Relaxed structures: Fm-3m HoTe(100) on F-43m CdSe(100)

2 cells of HoTe(100) on 2 of CdSe(100), with [010] along [001]; the film is strained by +0.4% and +0.4% in the plane and +0.2% along its normal. The learned potential PET-MAD placed the film on the substrate, for up to three pairs of terminations. DFT then relaxed up to 6 Å on each side of the interface, with the rest of the substrate held and the rest of the film rigid, and the same atoms of each slab alone.

The interface (16 Cd, 8 Ho, 16 Se and 8 Te atoms), relaxed in r2SCAN+rVV10:
48
Lattice="4.3211 4.3211 0 -4.3211 4.3211 0 0 0 48" pbc="T T F"
Cd 4.313 4.314 6.977
Se -1.885 4.318 7.095
Se 1.869 4.32 7.095
Cd 2.156 2.158 8.652
Cd 2.156 6.48 8.655
Se -0.004 2.148 10.202
Se -0.006 6.495 10.203
Cd 0 0 11.719
Cd 0 4.321 11.719
Se -2.16 4.321 13.247
Se 2.16 4.321 13.247
Cd -2.161 2.161 14.774
Cd 2.161 2.161 14.774
Se 0 2.161 16.302
Se 0 6.482 16.302
Cd 0 0 17.83
Cd 0 4.321 17.83
Se -2.16 4.321 19.358
Se 2.16 4.321 19.358
Cd -2.161 2.161 20.885
Cd 2.161 2.161 20.885
Se 0 2.161 22.413
Se 0 6.482 22.413
Cd 0 0 23.941
Cd 0 4.321 23.941
Se -2.145 4.319 25.498
Se 2.144 4.319 25.498
Cd 2.158 2.158 27.011
Cd 2.158 6.479 27.011
Se -0.003 1.817 28.58
Se -0.003 6.822 28.58
Cd -0.005 4.319 28.957
Te -2.163 4.319 31.235
Te 2.154 4.32 31.235
Ho -0.003 2.128 31.538
Ho -0.005 6.51 31.537
Ho -2.151 4.328 34.256
Ho 2.132 4.325 34.256
Te -0.01 2.158 34.629
Te -0.008 6.495 34.629
Te -2.168 4.324 37.358
Te 2.153 4.324 37.358
Ho -0.008 2.161 37.868
Ho -0.008 6.482 37.868
Ho -2.169 4.326 40.309
Ho 2.152 4.326 40.309
Te -0.008 2.165 40.977
Te -0.008 6.486 40.977

The strained slab of Fm-3m HoTe(100) alone (8 Ho and 8 Te atoms), relaxed in r2SCAN+rVV10:
16
Lattice="4.3211 4.3211 0 -4.3211 4.3211 0 0 0 23.04" pbc="T T F"
Te -2.175 4.341 6.521
Te 2.154 4.337 6.521
Ho -0.014 2.183 7.26
Ho -0.008 6.495 7.26
Ho -2.165 4.335 9.603
Ho 2.144 4.342 9.603
Te -0.008 2.174 10.242
Te -0.013 6.504 10.242
Te -2.171 4.338 12.902
Te 2.15 4.338 12.902
Ho -0.011 2.175 13.412
Ho -0.011 6.496 13.412
Ho -2.172 4.34 15.852
Ho 2.149 4.34 15.852
Te -0.011 2.179 16.52
Te -0.011 6.5 16.52

The interface (16 Cd, 8 Ho, 16 Se and 8 Te atoms), relaxed in r2SCAN+rVV10:
48
Lattice="4.3211 4.3211 0 -4.3211 4.3211 0 0 0 50.4" pbc="T T F"
Se 2.143 4.314 6.992
Cd 2.156 2.676 8.876
Cd 2.163 5.965 8.865
Se -0.008 2.163 10.328
Se -0.001 6.483 10.322
Cd -4.298 4.322 11.869
Cd -0.021 4.327 11.871
Se -2.16 4.321 13.39
Se 2.16 4.321 13.39
Cd -2.161 2.161 14.918
Cd 2.161 2.161 14.918
Se 0 2.161 16.445
Se 0 6.482 16.445
Cd 0 0 17.973
Cd 0 4.321 17.973
Se -2.16 4.321 19.501
Se 2.16 4.321 19.501
Cd -2.161 2.161 21.028
Cd 2.161 2.161 21.028
Se 0 2.161 22.556
Se 0 6.482 22.556
Cd 0 0 24.084
Cd 0 4.321 24.084
Se -2.16 4.321 25.612
Se 2.16 4.321 25.612
Cd -2.137 6.446 27.115
Cd -2.123 2.205 27.168
Se 0.061 2.12 28.682
Se -0.009 6.508 28.672
Cd 0.566 4.311 30.129
Cd 3.492 4.29 30.085
Se -2.083 4.032 31.164
Ho 2.264 5.963 32.607
Ho -2.041 5.26 33.582
Te 0.365 3.298 33.697
Te -0.147 7.637 33.679
Ho 0.116 3.148 36.69
Ho 0.129 7.474 36.68
Te -2.036 5.302 36.809
Te 2.282 5.323 36.831
Te 0.122 3.177 39.66
Te 0.122 7.498 39.66
Ho -2.039 5.335 40.17
Ho 2.282 5.335 40.17
Ho 0.121 3.179 42.61
Ho 0.121 7.5 42.61
Te -2.039 5.339 43.278
Te 2.282 5.339 43.278
